Relaxed structures from a DFT study of In on Ge's site in free-standing monolayer GeS (puckered)

They can include metastable forms and reference structures, such as a clean host or a free molecule. Learned potentials proposed many of the starting structures, and made any amorphous part.

A slab (Ge49InS50, net moment 1 μB), relaxed in HSE06:
100
Lattice="17.7165 0 0 0 23.2662 0 0 0 19" pbc="T T F"
Ge 3.605 4.611 8.086
Ge 7.09 4.555 8.141
Ge 10.63 4.578 8.135
Ge 14.171 4.555 8.141
Ge 17.655 4.611 8.086
Ge 0 9.235 8.168
Ge 3.543 9.235 8.168
Ge 7.083 9.252 8.168
Ge 10.63 9.258 8.155
Ge 14.178 9.252 8.168
Ge 0.003 13.897 8.215
Ge 3.54 13.897 8.215
Ge 7.08 13.895 8.205
Ge 10.63 13.895 8.2
Ge 14.18 13.895 8.205
Ge 7.082 18.533 8.238
Ge 10.63 18.52 8.221
Ge 14.178 18.533 8.238
Ge 7.097 23.149 8.2
Ge 10.63 23.139 8.18
Ge 14.163 23.149 8.2
S 1.772 3.075 8.281
Ge 0.007 18.557 8.272
Ge 3.537 18.557 8.272
Ge 3.568 23.214 8.339
Ge 17.692 23.214 8.339
S 8.858 7.649 8.445
S 12.402 7.649 8.445
S 5.325 2.951 8.473
S 8.87 2.966 8.455
S 12.39 2.966 8.455
S 15.936 2.951 8.473
S 1.772 7.617 8.454
S 5.317 7.636 8.468
S 15.943 7.636 8.468
S 1.772 12.286 8.503
S 5.31 12.284 8.498
S 8.854 12.287 8.491
S 12.406 12.287 8.491
S 15.951 12.284 8.498
S 5.303 16.938 8.547
S 8.853 16.917 8.524
S 12.407 16.917 8.524
S 15.957 16.938 8.547
S 8.862 21.537 8.513
S 12.398 21.537 8.513
S 1.772 16.943 8.564
S 1.772 21.63 8.645
S 5.317 21.564 8.561
S 15.943 21.564 8.561
S 0.002 5.271 10.404
S 3.541 5.271 10.404
S 7.097 5.308 10.43
S 10.63 5.317 10.425
S 14.163 5.308 10.43
S 7.143 0.646 10.477
S 10.63 0.634 10.46
S 14.118 0.646 10.477
S 0.003 9.938 10.466
S 3.54 9.938 10.466
S 7.087 9.947 10.468
S 14.173 9.947 10.468
S 10.63 9.952 10.458
S 0.001 14.59 10.518
S 3.543 14.59 10.518
S 7.084 14.59 10.506
S 10.63 14.588 10.501
S 14.176 14.59 10.506
S 7.096 19.235 10.535
S 10.63 19.229 10.518
S 14.164 19.235 10.535
S 3.675 0.64 10.643
S 17.585 0.64 10.643
S 3.548 19.258 10.573
S 17.712 19.258 10.573
In 1.772 2.358 10.739
Ge 1.772 6.879 10.735
Ge 8.862 6.921 10.735
Ge 12.399 6.921 10.735
Ge 5.409 2.275 10.794
Ge 8.889 2.257 10.755
Ge 12.371 2.257 10.755
Ge 15.852 2.275 10.794
Ge 5.317 6.89 10.753
Ge 15.943 6.89 10.753
Ge 1.772 11.543 10.788
Ge 5.311 11.545 10.785
Ge 15.95 11.545 10.785
Ge 8.859 11.555 10.78
Ge 12.402 11.555 10.78
Ge 1.772 16.192 10.845
Ge 5.314 16.194 10.833
Ge 8.858 16.194 10.815
Ge 12.402 16.194 10.815
Ge 15.946 16.194 10.833
Ge 8.867 20.843 10.816
Ge 12.393 20.843 10.816
Ge 1.772 20.856 10.914
Ge 5.336 20.854 10.857
Ge 15.924 20.854 10.857

A slab (Ge49InS50, net moment 1 μB), relaxed in HSE06:
100
Lattice="17.7165 0 0 0 23.2662 0 0 0 19" pbc="T T F"
Ge 3.606 4.648 8.098
Ge 17.655 4.648 8.098
Ge 7.09 4.594 8.158
Ge 10.63 4.619 8.156
Ge 14.17 4.594 8.158
Ge -0.001 9.27 8.173
Ge 3.545 9.269 8.173
Ge 7.084 9.286 8.18
Ge 10.63 9.293 8.171
Ge 14.177 9.286 8.18
Ge 0.003 13.929 8.207
Ge 3.541 13.929 8.207
Ge 7.081 13.927 8.202
Ge 10.63 13.927 8.2
Ge 14.179 13.927 8.202
Ge 7.083 18.567 8.23
Ge 10.63 18.555 8.216
Ge 14.177 18.567 8.23
Ge 7.099 23.186 8.2
Ge 10.63 23.177 8.185
Ge 14.161 23.186 8.201
S 1.772 3.112 8.295
Ge 0.006 18.591 8.26
Ge 3.538 18.591 8.259
Ge 3.569 23.252 8.337
Ge 17.691 23.252 8.337
S 5.325 2.99 8.485
S 8.871 3.005 8.471
S 12.39 3.005 8.471
S 15.935 2.99 8.486
S 1.772 7.653 8.461
S 5.318 7.671 8.481
S 8.859 7.683 8.464
S 12.401 7.683 8.464
S 15.943 7.671 8.481
S 1.772 12.318 8.498
S 5.31 12.317 8.497
S 8.855 12.32 8.494
S 12.406 12.32 8.494
S 15.95 12.317 8.497
S 1.772 16.979 8.55
S 5.303 16.972 8.535
S 8.853 16.952 8.517
S 12.407 16.952 8.517
S 15.957 16.972 8.536
S 8.863 21.573 8.512
S 12.398 21.573 8.512
S 5.318 21.6 8.554
S 15.943 21.6 8.555
S 1.772 21.666 8.634
S 0.002 5.309 10.414
S 3.541 5.309 10.414
S 7.097 5.343 10.447
S 14.163 5.343 10.447
S 10.63 5.352 10.447
S 7.142 0.675 10.48
S 10.63 0.664 10.467
S 14.118 0.675 10.48
S 0.004 9.976 10.469
S 3.54 9.976 10.469
S 7.086 9.987 10.479
S 10.63 9.993 10.472
S 14.174 9.987 10.479
S 0.001 14.628 10.508
S 3.542 14.628 10.508
S 7.083 14.628 10.501
S 10.63 14.626 10.499
S 14.177 14.628 10.501
S 7.095 19.267 10.528
S 10.63 19.262 10.514
S 14.165 19.267 10.528
S 3.675 0.668 10.643
S 17.585 0.668 10.643
S 3.547 19.292 10.561
S 17.713 19.292 10.561
In 1.772 2.387 10.749
Ge 1.772 6.918 10.743
Ge 5.409 2.303 10.803
Ge 8.889 2.286 10.767
Ge 12.372 2.286 10.767
Ge 15.851 2.303 10.803
Ge 5.317 6.926 10.767
Ge 15.943 6.926 10.767
Ge 8.861 6.956 10.755
Ge 12.399 6.956 10.755
Ge 1.772 11.583 10.786
Ge 5.309 11.586 10.786
Ge 8.857 11.596 10.786
Ge 12.403 11.596 10.786
Ge 15.951 11.586 10.786
Ge 1.772 16.231 10.832
Ge 5.313 16.233 10.822
Ge 8.858 16.231 10.809
Ge 12.403 16.231 10.809
Ge 15.947 16.233 10.823
Ge 5.335 20.887 10.849
Ge 8.866 20.875 10.814
Ge 12.394 20.875 10.814
Ge 15.925 20.887 10.85
Ge 1.772 20.891 10.902

A slab (Ge49InS50, charge -1), relaxed in HSE06:
100
Lattice="17.7165 0 0 0 23.2662 0 0 0 19" pbc="T T F"
Ge 0.007 13.925 7.805
Ge 3.537 13.925 7.805
Ge 7.076 13.919 7.788
Ge 10.63 13.919 7.78
Ge 14.184 13.919 7.788
Ge 10.63 18.522 7.76
Ge 7.09 18.567 7.793
Ge 14.171 18.567 7.793
Ge 10.63 23.173 7.843
Ge 10.63 4.58 7.926
Ge 0.003 9.239 7.864
Ge 3.54 9.239 7.864
Ge 7.083 9.243 7.858
Ge 10.63 9.231 7.852
Ge 14.178 9.243 7.858
Ge 0.005 18.632 7.855
Ge 3.539 18.632 7.855
Ge 7.101 23.173 7.864
Ge 14.159 23.174 7.865
Ge 0.045 4.509 7.966
Ge 3.499 4.509 7.965
Ge 7.024 4.537 7.961
Ge 14.237 4.537 7.962
S 8.852 16.918 8.046
S 12.408 16.918 8.046
Ge 3.562 0.014 8.063
Ge 17.698 0.014 8.064
S 1.772 12.316 8.117
S 5.305 12.315 8.106
S 8.853 12.316 8.09
S 12.408 12.316 8.09
S 15.955 12.315 8.107
S 1.772 17.008 8.124
S 5.297 16.983 8.09
S 15.963 16.983 8.091
S 5.34 21.569 8.128
S 8.876 21.552 8.11
S 12.384 21.552 8.11
S 15.92 21.569 8.129
S 8.854 2.983 8.236
S 12.407 2.983 8.236
S 1.772 7.647 8.2
S 8.854 7.642 8.191
S 12.406 7.642 8.191
S 5.317 7.656 8.202
S 15.943 7.656 8.202
S 1.772 21.648 8.24
S 5.296 2.927 8.335
S 15.964 2.927 8.335
S 1.772 3 8.444
S 10.63 0.588 10.146
S 0 10.021 10.142
S 3.544 10.021 10.141
S 7.091 10.026 10.131
S 10.63 10.023 10.121
S 14.169 10.027 10.132
S 7.079 14.646 10.072
S 10.63 14.633 10.066
S 14.181 14.646 10.072
S 0.003 14.658 10.089
S 3.541 14.659 10.089
S 7.109 19.218 10.085
S 10.63 19.186 10.06
S 14.151 19.218 10.085
S 3.558 19.296 10.15
S 7.164 0.555 10.174
S 14.096 0.554 10.174
S 7.084 5.34 10.23
S 10.63 5.331 10.208
S 14.176 5.34 10.231
S 3.556 5.384 10.24
S 17.704 5.384 10.241
S 17.702 19.296 10.15
Ge 8.86 16.249 10.344
Ge 12.4 16.249 10.345
S 3.671 0.458 10.362
S 17.59 0.459 10.363
Ge 1.772 11.627 10.419
Ge 5.315 11.63 10.408
Ge 8.861 11.634 10.392
Ge 12.399 11.634 10.392
Ge 15.945 11.63 10.408
Ge 1.772 16.27 10.398
Ge 5.316 16.267 10.375
Ge 15.944 16.267 10.376
Ge 8.878 20.806 10.391
Ge 12.382 20.806 10.391
Ge 5.356 20.894 10.416
Ge 15.904 20.894 10.416
Ge 8.874 2.181 10.499
Ge 12.387 2.181 10.5
Ge 8.857 6.935 10.492
Ge 12.403 6.935 10.492
Ge 1.772 6.969 10.516
Ge 5.324 6.966 10.513
Ge 15.935 6.966 10.513
Ge 1.772 20.91 10.495
Ge 5.344 2.081 10.606
Ge 15.916 2.08 10.607
In 1.772 2.381 11.24

A slab (Ge49InS50, charge +1), relaxed in rev-vdW-DF2:
100
Lattice="18.3517 0 0 0 21.881 0 0 0 19" pbc="T T F"
S 1.836 2.894 7.894
Ge 3.766 4.473 8.067
Ge 18.258 4.473 8.068
Ge 7.395 4.415 8.254
Ge 11.011 4.409 8.303
Ge 14.627 4.415 8.254
Ge 3.683 0.031 8.398
Ge 18.339 0.031 8.398
S 5.547 2.782 8.439
S 16.476 2.783 8.439
Ge 3.673 8.795 8.358
Ge 7.332 8.806 8.416
Ge 14.69 8.806 8.416
Ge 18.35 8.796 8.358
Ge 11.011 8.853 8.398
Ge 11.011 21.849 8.367
Ge 7.345 21.872 8.365
Ge 14.676 21.871 8.365
S 1.835 7.134 8.525
Ge 7.336 13.144 8.48
Ge 11.011 13.109 8.506
Ge 14.686 13.144 8.481
Ge -0.001 13.159 8.469
Ge 3.671 13.159 8.469
Ge 0.003 17.501 8.473
Ge 3.667 17.502 8.473
Ge 7.337 17.503 8.485
Ge 11.011 17.513 8.484
Ge 14.685 17.504 8.485
S 9.192 2.765 8.565
S 12.831 2.765 8.566
S 5.486 7.118 8.576
S 16.537 7.118 8.576
S 9.179 7.193 8.572
S 12.843 7.194 8.572
S 1.835 11.514 8.679
S 5.506 11.508 8.7
S 9.16 11.469 8.719
S 12.862 11.468 8.719
S 16.516 11.508 8.7
S 1.835 15.864 8.735
S 5.501 15.866 8.739
S 9.174 15.872 8.748
S 12.847 15.872 8.748
S 16.521 15.866 8.739
S 9.166 20.225 8.666
S 12.855 20.224 8.666
S 1.835 20.305 8.699
S 5.475 20.274 8.697
S 16.547 20.274 8.697
In 1.835 2.472 10.356
S 0.122 4.741 10.512
S 3.55 4.742 10.511
S 7.352 4.971 10.635
S 14.671 4.971 10.636
S 7.342 0.622 10.701
S 11.011 0.58 10.713
S 14.68 0.621 10.701
S 11.011 4.983 10.661
S 0.013 9.274 10.731
S 3.657 9.274 10.731
S 3.689 0.778 10.762
S 18.332 0.777 10.762
Ge 5.586 2.343 10.843
Ge 16.436 2.342 10.843
Ge 1.836 6.484 10.844
S 7.302 9.236 10.802
S 14.72 9.236 10.803
S 11.011 9.278 10.795
S 0.003 13.667 10.839
S 3.668 13.666 10.839
S 7.339 13.667 10.846
S 14.683 13.667 10.846
S 0.011 18.087 10.83
S 3.66 18.087 10.83
S 7.324 18.094 10.839
S 11.011 18.098 10.837
S 14.698 18.094 10.839
Ge 9.195 2.234 10.939
Ge 12.827 2.233 10.939
Ge 5.506 6.513 10.893
Ge 16.516 6.513 10.892
Ge 9.194 6.626 10.923
Ge 12.828 6.626 10.923
S 11.011 13.648 10.864
Ge 1.835 10.919 11.024
Ge 5.477 10.908 11.047
Ge 16.545 10.908 11.047
Ge 9.172 19.739 11.044
Ge 12.85 19.739 11.044
Ge 9.153 10.896 11.071
Ge 12.869 10.895 11.071
Ge 1.835 15.307 11.097
Ge 5.5 15.306 11.099
Ge 9.175 15.301 11.106
Ge 12.847 15.301 11.106
Ge 16.522 15.307 11.099
Ge 1.835 19.73 11.062
Ge 5.496 19.724 11.066
Ge 16.526 19.723 11.067

A slab (Ge49InS50, net moment 1 μB), relaxed in rev-vdW-DF2:
100
Lattice="18.3517 0 0 0 21.881 0 0 0 19" pbc="T T F"
Ge 3.699 4.376 8.108
Ge 18.322 4.375 8.107
S 1.835 2.791 8.221
Ge 7.342 4.368 8.184
Ge 11.011 4.391 8.189
Ge 14.68 4.367 8.183
Ge 0 8.764 8.194
Ge 3.67 8.764 8.196
Ge 7.336 8.782 8.215
Ge 11.011 8.791 8.203
Ge 14.686 8.782 8.213
Ge 7.332 13.147 8.24
Ge 11.011 13.144 8.249
Ge 14.689 13.147 8.24
Ge 0.004 13.153 8.243
Ge 3.666 13.153 8.243
Ge 11.011 17.49 8.242
Ge 11.012 21.849 8.213
Ge 7.356 21.855 8.22
Ge 14.666 21.855 8.221
Ge 3.686 0.043 8.332
Ge 18.334 0.044 8.334
Ge 0.005 17.539 8.281
Ge 3.666 17.538 8.28
Ge 7.337 17.51 8.258
Ge 14.685 17.511 8.259
S 5.52 2.719 8.434
S 9.185 2.747 8.442
S 12.837 2.747 8.442
S 16.502 2.717 8.434
S 1.835 7.112 8.416
S 5.505 7.132 8.436
S 9.175 7.149 8.427
S 12.847 7.149 8.426
S 16.517 7.131 8.434
S 1.835 11.511 8.468
S 5.497 11.507 8.468
S 9.168 11.504 8.47
S 12.854 11.504 8.469
S 16.525 11.507 8.467
S 1.835 15.895 8.512
S 5.492 15.885 8.5
S 9.17 15.855 8.481
S 12.852 15.856 8.482
S 16.529 15.886 8.5
S 5.512 20.238 8.491
S 9.184 20.21 8.472
S 12.838 20.209 8.473
S 16.51 20.239 8.493
S 1.835 20.294 8.549
S 0.02 4.883 10.495
S 3.649 4.883 10.497
S 7.347 4.952 10.538
S 11.011 4.96 10.541
S 14.675 4.952 10.537
S 7.389 0.548 10.571
S 14.633 0.549 10.572
S 11.012 0.551 10.564
S 0.006 9.296 10.557
S 3.663 9.296 10.558
S 7.332 9.3 10.58
S 11.011 9.312 10.571
S 14.69 9.3 10.579
S 0.003 13.682 10.607
S 3.667 13.682 10.607
S 7.333 13.677 10.602
S 11.011 13.672 10.609
S 14.689 13.677 10.602
S 7.349 18.046 10.615
S 11.011 18.029 10.602
S 14.673 18.047 10.616
S 3.673 18.082 10.64
S 18.349 18.082 10.641
S 3.781 0.545 10.701
S 18.24 0.546 10.702
Ge 5.576 2.195 10.812
Ge 9.197 2.196 10.803
Ge 12.826 2.196 10.803
Ge 16.445 2.197 10.813
In 1.835 2.349 10.812
Ge 1.834 6.541 10.761
Ge 5.502 6.553 10.782
Ge 9.178 6.595 10.781
Ge 12.844 6.595 10.781
Ge 16.52 6.554 10.781
Ge 1.835 10.935 10.817
Ge 5.493 10.937 10.82
Ge 9.17 10.944 10.824
Ge 12.852 10.944 10.823
Ge 16.529 10.937 10.819
Ge 9.172 15.314 10.84
Ge 12.85 15.314 10.841
Ge 9.185 19.678 10.837
Ge 12.837 19.678 10.838
Ge 1.835 15.322 10.862
Ge 5.501 15.32 10.854
Ge 16.52 15.32 10.854
Ge 1.835 19.721 10.893
Ge 5.521 19.711 10.855
Ge 16.501 19.712 10.857

A slab (Ge49InS50, charge -1), relaxed in rev-vdW-DF2:
100
Lattice="18.3517 0 0 0 21.881 0 0 0 19" pbc="T T F"
Ge 11.011 8.746 7.842
Ge 0.01 13.15 7.839
Ge 3.66 13.15 7.838
Ge 7.326 13.143 7.817
Ge 11.011 13.148 7.809
Ge 14.696 13.143 7.817
Ge 7.34 17.509 7.817
Ge 11.011 17.452 7.778
Ge 14.682 17.509 7.816
Ge 7.357 21.843 7.846
Ge 14.665 21.843 7.846
Ge 11.011 21.852 7.832
Ge 0.063 4.27 7.921
Ge 3.607 4.27 7.921
Ge 7.286 4.337 7.912
Ge 14.736 4.337 7.913
Ge 11.011 4.382 7.878
Ge 0.007 8.742 7.862
Ge 3.664 8.742 7.862
Ge 7.33 8.756 7.85
Ge 14.692 8.755 7.85
Ge 0.004 17.573 7.88
Ge 3.666 17.573 7.88
Ge 3.677 0.052 8.013
Ge 18.345 0.053 8.015
S 9.165 11.508 8.044
S 12.857 11.508 8.044
S 9.17 15.82 8.006
S 12.852 15.82 8.006
S 12.822 20.203 8.05
S 9.172 2.747 8.112
S 12.85 2.747 8.113
S 1.835 7.106 8.114
S 5.506 7.127 8.114
S 9.169 7.118 8.097
S 12.853 7.118 8.097
S 16.516 7.126 8.115
S 1.835 11.506 8.079
S 5.487 11.503 8.065
S 16.535 11.503 8.065
S 1.835 15.919 8.088
S 5.485 15.894 8.055
S 16.537 15.893 8.056
S 5.542 20.209 8.06
S 9.201 20.203 8.05
S 16.48 20.209 8.061
S 5.494 2.675 8.199
S 16.528 2.675 8.199
S 1.835 20.269 8.154
S 1.835 2.706 8.338
S 11.011 17.969 10.137
S 7.415 0.473 10.214
S 11.011 0.521 10.193
S 14.606 0.474 10.214
S 11.011 4.941 10.23
S 0.002 9.327 10.214
S 3.668 9.327 10.214
S 7.343 9.342 10.197
S 11.011 9.341 10.183
S 14.679 9.342 10.197
S 0.005 13.709 10.191
S 3.665 13.709 10.191
S 7.327 13.693 10.168
S 11.011 13.681 10.16
S 14.695 13.692 10.168
S 7.373 18.004 10.164
S 14.65 18.004 10.164
S 3.686 18.084 10.237
S 18.336 18.084 10.237
S 7.34 4.941 10.253
S 14.682 4.941 10.253
S 3.688 4.966 10.263
S 18.334 4.966 10.263
S 3.806 0.363 10.363
S 18.216 0.363 10.365
Ge 1.835 10.964 10.438
Ge 5.501 10.97 10.424
Ge 9.177 10.983 10.403
Ge 12.845 10.983 10.403
Ge 16.521 10.97 10.424
Ge 5.505 15.349 10.408
Ge 9.174 15.331 10.371
Ge 12.848 15.331 10.371
Ge 16.517 15.348 10.408
Ge 1.835 15.354 10.43
Ge 9.193 19.62 10.402
Ge 12.829 19.62 10.402
Ge 5.529 19.73 10.426
Ge 16.493 19.729 10.426
Ge 5.531 2.034 10.546
Ge 16.491 2.034 10.546
Ge 9.189 2.147 10.455
Ge 12.833 2.148 10.456
Ge 1.835 6.579 10.481
Ge 5.507 6.588 10.48
Ge 9.169 6.574 10.456
Ge 12.852 6.574 10.456
Ge 16.516 6.587 10.48
Ge 1.835 19.73 10.489
In 1.835 2.288 11.222
